Relaxed structures from a DFT study of these cases:
- the reaction Zn* + F* + H(Me2amd)(g) → Zn(Me2amd)* + HF(g) (Me2amd = N,N'-dimethylacetamidinate) at a top Zn atom (originally bonded to 5 F) on ZnF2(110)
- the reaction Zn(Me2amd)* + F* → Zn vacancy + ZnF(Me2amd)(g) (Me2amd = N,N'-dimethylacetamidinate) at a top Zn atom (originally bonded to 5 F) on ZnF2(110)
- the reaction Zn* + 2 F* → Zn vacancy + ZnF2(g) at a top Zn atom (originally bonded to 5 F) on ZnF2(110)
- the reaction Zn* + 2 F* + H(Me2amd)(g) → Zn vacancy + ZnF(Me2amd)(g) + HF(g) (Me2amd = N,N'-dimethylacetamidinate) at a top Zn atom (originally bonded to 5 F) on ZnF2(110)
- the vacancy left by removing a top Zn atom (originally bonded to 5 F) and 2 F on ZnF2(110)
- the etch reaction ZnF2(s) + H(Me2amd)(g) → ZnF(Me2amd)(g) + HF(g) (Me2amd = N,N'-dimethylacetamidinate) of bulk ZnF2 (P42/mnm)
- a top Zn atom (originally bonded to 5 F) carrying 1 Me2amd (the surface has 1 F fewer; Me2amd = N,N'-dimethylacetamidinate) on ZnF2(110)

They can include metastable forms and reference structures, such as a clean host or a free molecule. Learned potentials proposed many of the starting structures, and made any amorphous part.

A slab (C4F95H9N2Zn48), relaxed in r2SCAN+rVV10 with the first 40 atoms held:
158
Lattice="13.2354 0 0 6.6177 12.4841 0 0 0 30" pbc="T T F"
F 0.038 0 6
F 6.654 0 6
F 6.655 3.121 6
F 13.273 3.121 6
F 6.655 6.242 6
F 13.272 6.242 6
F 6.656 9.364 6
F 13.272 9.363 6
F 4.474 1.561 6.997
F 11.092 1.561 6.997
F 4.474 4.682 6.997
F 11.091 4.682 6.997
F 4.474 7.803 6.997
F 11.091 7.803 6.997
F 11.091 10.924 6.997
F 17.709 10.924 6.997
Zn 6.56 1.561 7.133
Zn 13.178 1.561 7.133
Zn 6.56 4.682 7.133
Zn 13.178 4.682 7.133
Zn 6.56 7.803 7.133
Zn 13.178 7.803 7.133
Zn 6.56 10.924 7.133
Zn 13.178 10.924 7.133
F 2.024 1.561 7.246
F 8.642 1.561 7.245
F 8.642 4.682 7.246
F 15.259 4.682 7.246
F 8.642 7.803 7.246
F 15.259 7.803 7.245
F 8.642 10.924 7.246
F 15.259 10.924 7.246
Zn 3.267 0 7.312
Zn 9.885 0 7.311
Zn 3.267 3.121 7.311
Zn 9.884 3.121 7.311
Zn 9.884 6.242 7.312
Zn 16.502 6.242 7.311
Zn 9.884 9.363 7.312
Zn 16.502 9.363 7.311
F 6.453 3.141 8.54
F 6.458 9.339 8.544
F 6.461 0.001 8.551
F 13.083 0.005 8.551
F 13.076 3.124 8.552
F 6.466 6.243 8.566
F 13.09 6.238 8.552
F 13.091 9.364 8.553
F 10.01 0.006 9.258
F 3.43 3.129 9.263
F 9.985 3.161 9.266
F 3.443 6.24 9.267
F 9.951 6.279 9.301
F 9.963 9.314 9.301
F 16.657 9.353 9.267
F 10.015 12.456 9.26
F 7.932 1.537 10.393
F 1.318 1.579 10.428
F 14.574 4.676 10.415
F 14.576 7.797 10.426
F 14.566 10.92 10.426
F 7.923 10.951 10.423
Zn 3.302 1.554 10.53
Zn 9.921 1.565 10.532
Zn 6.611 3.086 10.497
Zn 13.23 3.132 10.55
F 7.892 4.69 10.545
Zn 13.234 6.241 10.547
Zn 6.614 9.399 10.497
Zn 13.229 0.022 10.563
F 5.289 1.541 10.623
Zn 3.312 4.679 10.557
Zn 9.921 4.715 10.592
Zn 6.607 6.24 10.552
F 7.898 7.79 10.604
F 11.922 7.796 10.635
Zn 16.549 7.803 10.558
Zn 13.23 9.354 10.55
Zn 9.92 10.891 10.591
Zn 16.538 10.926 10.558
F 18.514 10.959 10.589
Zn 13.229 12.465 10.558
F 11.905 1.579 10.653
F 5.311 4.681 10.728
F 11.918 4.683 10.664
F 5.311 7.787 10.727
F 11.918 10.914 10.664
Zn 9.928 7.805 10.759
F 3.202 0.032 11.819
F 9.782 3.093 11.822
F 9.842 0.003 11.853
F 3.264 3.126 11.861
F 9.822 6.174 11.938
F 16.492 6.239 11.859
F 9.799 9.428 11.941
F 16.517 9.359 11.869
F 6.718 2.953 12.491
F 13.407 3.119 12.55
F 13.496 6.201 12.526
F 13.492 9.383 12.527
F 6.584 9.559 12.474
F 0.084 0.052 12.572
F 13.396 12.482 12.566
F 6.566 6.199 12.75
F 11.309 7.811 13.39
Zn 6.668 4.491 13.723
F 8.558 7.771 13.672
Zn 6.638 7.992 13.673
Zn 9.96 0.005 13.805
Zn 3.348 3.116 13.814
Zn 9.934 3.132 13.769
F 11.203 4.609 13.775
Zn 16.54 6.239 13.802
Zn 16.569 9.372 13.822
F 11.23 10.986 13.778
Zn 9.959 12.475 13.767
F 4.593 1.571 13.925
F 11.188 1.566 13.891
Zn 13.25 4.686 13.943
Zn 13.231 7.8 13.915
Zn 6.662 1.478 14.035
Zn 13.277 1.592 13.993
F 8.636 4.638 14.009
F 4.633 4.715 13.996
Zn 10.012 6.33 14
F 4.63 7.759 13.985
Zn 9.974 9.284 14.017
Zn 13.256 10.893 13.961
F 17.815 10.919 13.974
Zn 6.677 10.998 14.036
F 8.701 10.99 14.027
F 2.133 1.564 14.108
F 8.735 1.562 14.138
F 15.393 4.664 14.124
F 15.39 7.815 14.11
F 15.361 10.938 14.106
F 6.571 3.14 15.078
F 13.209 3.154 15.131
F 13.224 6.25 15.085
F 6.6 9.323 15.056
F 13.226 9.331 15.105
F 13.175 0.056 15.175
F 13.204 12.425 15.173
N 10.23 6.616 15.906
N 10.239 8.949 15.912
H 9.884 4.584 16.192
H 9.86 10.972 16.211
C 10.499 7.782 16.494
H 11.513 5.087 16.663
C 10.459 5.387 16.657
C 10.441 10.175 16.678
H 11.491 10.487 16.699
H 10.106 5.458 17.688
H 10.072 10.09 17.702
C 11.123 7.774 17.867
H 11.773 6.91 17.981
H 11.719 8.668 18.024
H 10.362 7.728 18.651

A slab (C4F95H9N2Zn48), relaxed in r2SCAN+rVV10 with the first 40 atoms held:
158
Lattice="13.2354 0 0 6.6177 12.4841 0 0 0 30" pbc="T T F"
F 0.038 0 6
F 6.654 0 6
F 6.655 3.121 6
F 13.273 3.121 6
F 6.655 6.242 6
F 13.272 6.242 6
F 6.656 9.364 6
F 13.272 9.363 6
F 4.474 1.561 6.997
F 11.092 1.561 6.997
F 4.474 4.682 6.997
F 11.091 4.682 6.997
F 4.474 7.803 6.997
F 11.091 7.803 6.997
F 11.091 10.924 6.997
F 17.709 10.924 6.997
Zn 6.56 1.561 7.133
Zn 13.178 1.561 7.133
Zn 6.56 4.682 7.133
Zn 13.178 4.682 7.133
Zn 6.56 7.803 7.133
Zn 13.178 7.803 7.133
Zn 6.56 10.924 7.133
Zn 13.178 10.924 7.133
F 2.024 1.561 7.246
F 8.642 1.561 7.245
F 8.642 4.682 7.246
F 15.259 4.682 7.246
F 8.642 7.803 7.246
F 15.259 7.803 7.245
F 8.642 10.924 7.246
F 15.259 10.924 7.246
Zn 3.267 0 7.312
Zn 9.885 0 7.311
Zn 3.267 3.121 7.311
Zn 9.884 3.121 7.311
Zn 9.884 6.242 7.312
Zn 16.502 6.242 7.311
Zn 9.884 9.363 7.312
Zn 16.502 9.363 7.311
F 13.091 6.263 8.542
F 13.084 12.465 8.54
F 6.474 3.121 8.552
F 13.088 3.116 8.551
F 6.471 6.246 8.558
F 6.471 9.364 8.558
F 13.096 9.367 8.562
F 19.707 12.481 8.554
F 3.375 3.117 9.259
F 9.989 3.149 9.26
F 3.335 6.252 9.27
F 9.995 6.292 9.299
F 10.013 9.326 9.3
F 16.556 9.365 9.271
F 10.018 12.445 9.265
F 16.575 12.476 9.266
F 7.926 1.579 10.418
F 14.554 4.653 10.407
Zn 6.601 0.035 10.5
F 1.31 1.545 10.46
Zn 3.296 1.559 10.532
Zn 9.914 1.565 10.533
F 7.915 4.698 10.499
Zn 13.209 6.207 10.499
F 7.919 7.81 10.535
Zn 13.2 9.366 10.55
F 7.919 10.918 10.497
F 14.524 10.91 10.547
F 11.896 1.548 10.627
F 5.283 1.579 10.601
Zn 6.603 3.139 10.563
Zn 13.222 3.101 10.565
Zn 3.29 4.68 10.563
F 5.263 4.677 10.604
Zn 9.913 4.713 10.587
F 11.913 4.652 10.609
Zn 6.59 6.251 10.559
F 5.258 7.809 10.597
F 14.522 7.824 10.557
Zn 16.521 7.802 10.563
Zn 6.592 9.365 10.559
Zn 9.917 10.893 10.589
Zn 16.523 10.925 10.565
F 18.496 10.935 10.598
Zn 19.835 12.475 10.555
F 11.942 7.809 10.726
F 11.944 10.928 10.724
Zn 9.909 7.802 10.759
F 3.28 0.029 11.824
F 9.846 3.087 11.82
F 3.229 3.119 11.859
F 9.954 6.175 11.937
F 16.452 6.246 11.876
F 9.93 9.436 11.935
F 16.47 9.364 11.87
F 16.437 12.479 11.867
F 6.75 0.162 12.494
F 13.45 6.06 12.47
F 6.489 6.215 12.548
F 6.479 9.411 12.549
F 0.02 0.008 12.559
F 6.645 3.117 12.573
F 13.348 3.076 12.574
F 13.389 9.404 12.746
F 8.584 7.793 13.46
F 11.336 7.839 13.589
Zn 13.254 7.616 13.672
Zn 13.24 11.112 13.724
Zn 9.917 0.005 13.821
Zn 3.317 3.116 13.813
Zn 9.943 3.13 13.769
Zn 3.304 6.234 13.828
Zn 16.564 9.364 13.813
Zn 9.958 12.474 13.775
F 11.171 1.553 13.937
F 8.679 4.612 13.912
F 11.216 4.623 13.889
Zn 6.658 7.805 13.944
F 8.698 10.999 13.893
F 11.266 10.963 13.917
Zn 13.258 1.526 14.001
F 4.575 1.556 13.969
Zn 6.643 1.642 14.043
Zn 13.235 4.608 14.028
F 4.545 4.672 13.983
Zn 6.65 4.714 13.983
Zn 9.935 6.32 14.015
F 4.503 7.79 14.042
Zn 9.889 9.274 14.007
Zn 6.65 10.917 13.969
F 17.739 10.939 14.028
F 2.114 1.559 14.077
F 8.715 1.554 14.115
F 15.329 4.682 14.121
F 15.256 7.843 14.071
F 15.259 10.889 14.098
F 13.224 6.282 15.049
F 6.635 6.273 15.135
F 6.637 9.354 15.118
F 13.242 12.462 15.085
F 19.824 12.454 15.146
F 13.225 3.068 15.18
F 6.584 3.177 15.187
N 9.78 6.651 15.923
N 9.771 8.983 15.922
H 10.233 4.639 16.201
H 10.115 11.018 16.201
C 9.547 7.813 16.523
C 9.652 5.419 16.697
C 9.564 10.21 16.686
H 8.509 10.503 16.732
H 8.614 5.077 16.769
H 10.069 5.514 17.701
H 9.956 10.14 17.702
C 9.005 7.819 17.931
H 8.468 6.9 18.146
H 8.318 8.651 18.064
H 9.808 7.926 18.666

A slab (C4F95H9N2Zn48), relaxed in r2SCAN+rVV10 with the first 40 atoms held:
158
Lattice="13.2354 0 0 6.6177 12.4841 0 0 0 30" pbc="T T F"
F 0.038 0 6
F 6.654 0 6
F 6.655 3.121 6
F 13.273 3.121 6
F 6.655 6.242 6
F 13.272 6.242 6
F 6.656 9.364 6
F 13.272 9.363 6
F 4.474 1.561 6.997
F 11.092 1.561 6.997
F 4.474 4.682 6.997
F 11.091 4.682 6.997
F 4.474 7.803 6.997
F 11.091 7.803 6.997
F 11.091 10.924 6.997
F 17.709 10.924 6.997
Zn 6.56 1.561 7.133
Zn 13.178 1.561 7.133
Zn 6.56 4.682 7.133
Zn 13.178 4.682 7.133
Zn 6.56 7.803 7.133
Zn 13.178 7.803 7.133
Zn 6.56 10.924 7.133
Zn 13.178 10.924 7.133
F 2.024 1.561 7.246
F 8.642 1.561 7.245
F 8.642 4.682 7.246
F 15.259 4.682 7.246
F 8.642 7.803 7.246
F 15.259 7.803 7.245
F 8.642 10.924 7.246
F 15.259 10.924 7.246
Zn 3.267 0 7.312
Zn 9.885 0 7.311
Zn 3.267 3.121 7.311
Zn 9.884 3.121 7.311
Zn 9.884 6.242 7.312
Zn 16.502 6.242 7.311
Zn 9.884 9.363 7.312
Zn 16.502 9.363 7.311
F 6.467 3.099 8.545
F 13.073 9.388 8.54
F 13.09 3.113 8.553
F 6.478 6.243 8.557
F 13.093 6.245 8.553
F 6.461 9.372 8.553
F 13.083 12.481 8.554
F 19.694 12.483 8.552
F 9.962 0.026 9.268
F 3.41 3.109 9.267
F 9.955 3.144 9.301
F 3.38 6.245 9.262
F 9.982 6.205 9.293
F 10.038 9.35 9.264
F 16.593 9.379 9.265
F 10.055 12.478 9.264
F 1.333 1.545 10.427
F 14.563 4.666 10.447
F 14.56 7.791 10.398
F 7.939 10.931 10.431
Zn 6.604 3.154 10.502
F 7.929 4.698 10.505
F 7.922 7.828 10.472
Zn 13.225 9.329 10.497
Zn 9.925 10.921 10.532
F 14.518 10.939 10.521
Zn 16.533 10.928 10.539
Zn 13.216 12.482 10.538
Zn 13.23 0 10.55
F 7.887 1.539 10.566
Zn 3.305 1.561 10.559
Zn 9.917 1.59 10.59
Zn 13.222 3.109 10.552
Zn 3.299 4.683 10.561
F 5.276 4.707 10.579
F 11.914 4.666 10.638
Zn 13.223 6.224 10.56
Zn 6.61 6.264 10.567
F 5.274 7.833 10.623
Zn 9.917 7.771 10.584
F 11.917 7.791 10.63
Zn 16.535 7.801 10.561
Zn 6.605 9.377 10.555
F 18.516 10.936 10.649
F 5.3 1.526 10.698
F 11.914 1.545 10.658
F 11.936 10.935 10.744
Zn 9.919 4.681 10.769
F 9.873 9.407 11.828
F 16.419 12.452 11.828
F 9.819 3.033 11.95
F 3.291 3.111 11.873
F 16.481 6.243 11.865
F 9.853 6.319 11.933
F 16.436 9.37 11.862
F 9.861 12.483 11.856
F 13.472 3.055 12.528
F 6.53 3.215 12.476
F 13.473 6.263 12.544
F 13.41 9.242 12.484
F 6.563 6.315 12.56
F 6.687 9.418 12.559
F 6.777 12.459 12.555
F 13.276 12.467 12.776
F 11.322 4.69 13.409
F 8.597 4.664 13.603
Zn 6.692 1.739 13.744
Zn 13.276 10.743 13.737
Zn 3.33 0.007 13.8
Zn 9.958 0.006 13.769
F 11.2 1.501 13.79
Zn 3.361 3.125 13.826
Zn 3.324 6.243 13.819
F 11.248 7.896 13.831
Zn 9.965 9.358 13.778
Zn 16.552 9.358 13.813
Zn 13.254 1.56 13.948
Zn 13.238 4.658 13.932
F 4.656 1.508 14.012
Zn 10.005 3.224 14.015
F 4.578 4.681 14.01
Zn 6.673 4.762 14.013
Zn 9.955 6.161 14.007
Zn 13.253 7.728 14.011
F 4.557 7.808 13.953
Zn 6.667 7.834 13.985
F 8.707 7.87 13.967
Zn 6.657 10.933 13.988
F 17.765 10.913 13.962
F 11.27 10.98 13.983
F 8.616 1.405 14.093
F 2.171 1.574 14.12
F 15.354 4.678 14.076
F 15.341 7.813 14.14
F 8.785 10.923 14.111
F 15.276 10.939 14.088
F 13.23 0.014 15.119
F 6.62 3.102 15.077
F 13.218 3.109 15.104
F 13.218 6.186 15.149
F 6.585 9.391 15.14
F 13.229 9.395 15.084
F 6.619 6.293 15.168
N 10.224 3.512 15.916
N 10.184 5.846 15.909
H 9.926 1.472 16.186
H 9.745 7.86 16.184
C 10.437 4.686 16.509
H 11.508 2.024 16.745
C 10.448 2.292 16.682
C 10.317 7.076 16.682
H 11.359 7.41 16.761
H 10.034 2.352 17.691
H 9.896 6.987 17.685
C 10.991 4.693 17.912
H 11.659 3.849 18.06
H 11.552 5.604 18.103
H 10.19 4.624 18.653

A slab (C4F95H9N2Zn48), relaxed in r2SCAN+rVV10 with the first 40 atoms held:
158
Lattice="13.2354 0 0 6.6177 12.4841 0 0 0 30" pbc="T T F"
F 0.038 0 6
F 6.654 0 6
F 6.655 3.121 6
F 13.273 3.121 6
F 6.655 6.242 6
F 13.272 6.242 6
F 6.656 9.364 6
F 13.272 9.363 6
F 4.474 1.561 6.997
F 11.092 1.561 6.997
F 4.474 4.682 6.997
F 11.091 4.682 6.997
F 4.474 7.803 6.997
F 11.091 7.803 6.997
F 11.091 10.924 6.997
F 17.709 10.924 6.997
Zn 6.56 1.561 7.133
Zn 13.178 1.561 7.133
Zn 6.56 4.682 7.133
Zn 13.178 4.682 7.133
Zn 6.56 7.803 7.133
Zn 13.178 7.803 7.133
Zn 6.56 10.924 7.133
Zn 13.178 10.924 7.133
F 2.024 1.561 7.246
F 8.642 1.561 7.245
F 8.642 4.682 7.246
F 15.259 4.682 7.246
F 8.642 7.803 7.246
F 15.259 7.803 7.245
F 8.642 10.924 7.246
F 15.259 10.924 7.246
Zn 3.267 0 7.312
Zn 9.885 0 7.311
Zn 3.267 3.121 7.311
Zn 9.884 3.121 7.311
Zn 9.884 6.242 7.312
Zn 16.502 6.242 7.311
Zn 9.884 9.363 7.312
Zn 16.502 9.363 7.311
F 6.458 3.145 8.544
F 6.453 9.343 8.54
F 13.078 -0.001 8.55
F 13.09 3.121 8.553
F 6.466 6.241 8.567
F 13.089 6.247 8.552
F 13.076 9.361 8.551
F 13.083 12.48 8.551
F 10.017 0.028 9.259
F 3.424 3.132 9.267
F 9.964 3.171 9.3
F 3.446 6.244 9.267
F 9.951 6.206 9.3
F 9.988 9.324 9.266
F 16.667 9.355 9.262
F 10.012 12.48 9.258
F 7.924 1.534 10.422
F 1.332 1.566 10.425
F 14.578 4.687 10.423
F 14.576 7.808 10.414
F 7.932 10.948 10.391
F 14.554 10.905 10.425
Zn 6.615 3.085 10.498
Zn 13.236 6.243 10.548
F 7.894 7.795 10.544
Zn 6.613 9.399 10.497
Zn 13.232 9.352 10.549
Zn 9.922 10.921 10.531
Zn 16.538 10.929 10.528
Zn 13.23 0.02 10.557
F 5.279 1.526 10.592
Zn 3.303 1.559 10.559
Zn 9.922 1.594 10.589
Zn 13.232 3.132 10.55
Zn 3.315 4.681 10.558
F 7.898 4.694 10.604
F 11.923 4.689 10.638
Zn 6.608 6.244 10.554
Zn 9.923 7.769 10.592
Zn 16.549 7.805 10.557
F 18.526 10.944 10.625
Zn 13.231 12.463 10.563
F 11.92 1.571 10.664
F 5.313 4.696 10.729
F 5.312 7.804 10.729
F 11.921 7.801 10.663
F 11.906 10.906 10.655
Zn 9.928 4.681 10.76
F 9.776 9.394 11.818
F 16.432 12.452 11.815
F 3.223 -0.001 11.853
F 3.281 3.127 11.87
F 9.803 3.056 11.941
F 16.492 6.245 11.86
F 9.829 6.31 11.937
F 16.499 9.358 11.86
F 6.589 2.923 12.478
F 13.5 3.105 12.527
F 13.504 6.28 12.526
F 13.413 9.365 12.548
F 6.722 9.532 12.491
F 0.165 0.003 12.563
F 13.323 12.434 12.573
F 6.569 6.288 12.749
F 11.314 4.673 13.399
Zn 6.65 4.494 13.671
F 8.566 4.718 13.659
F 11.201 7.875 13.745
Zn 6.672 7.994 13.726
Zn 9.949 0.006 13.761
F 11.227 1.501 13.754
Zn 3.337 3.114 13.823
Zn 3.31 6.244 13.803
Zn 9.921 9.355 13.764
Zn 16.58 9.366 13.813
Zn 9.96 12.483 13.806
Zn 13.238 4.685 13.926
Zn 13.25 7.8 13.94
F 11.181 10.916 13.886
F 17.821 10.915 13.92
Zn 6.683 1.489 14.04
F 8.704 1.487 14.047
F 4.582 1.568 13.975
Zn 13.256 1.592 13.956
Zn 9.996 3.201 14.013
F 4.637 4.725 13.981
Zn 10.036 6.156 14.004
F 4.634 7.77 13.994
F 8.637 7.854 14.023
Zn 13.269 10.893 13.991
Zn 6.657 11.006 14.033
F 2.127 1.549 14.112
F 15.395 4.671 14.126
F 15.393 7.817 14.129
F 8.729 10.93 14.141
F 15.361 10.914 14.108
F 13.201 3.148 15.1
F 6.612 3.168 15.063
F 13.197 6.241 15.081
F 6.562 9.346 15.08
F 13.19 9.332 15.126
F 13.186 0.06 15.168
F 13.16 12.429 15.175
N 10.107 3.538 15.923
N 10.115 5.874 15.922
H 10.608 7.899 16.038
H 10.516 1.497 16.066
C 10.113 4.703 16.559
C 10.203 2.315 16.715
C 10.3 7.094 16.704
H 9.246 2.035 17.168
H 9.384 7.415 17.214
H 11.101 7 17.441
H 10.962 2.383 17.496
C 10.124 4.701 18.069
H 11.15 4.62 18.439
H 9.564 3.856 18.46
H 9.696 5.613 18.472
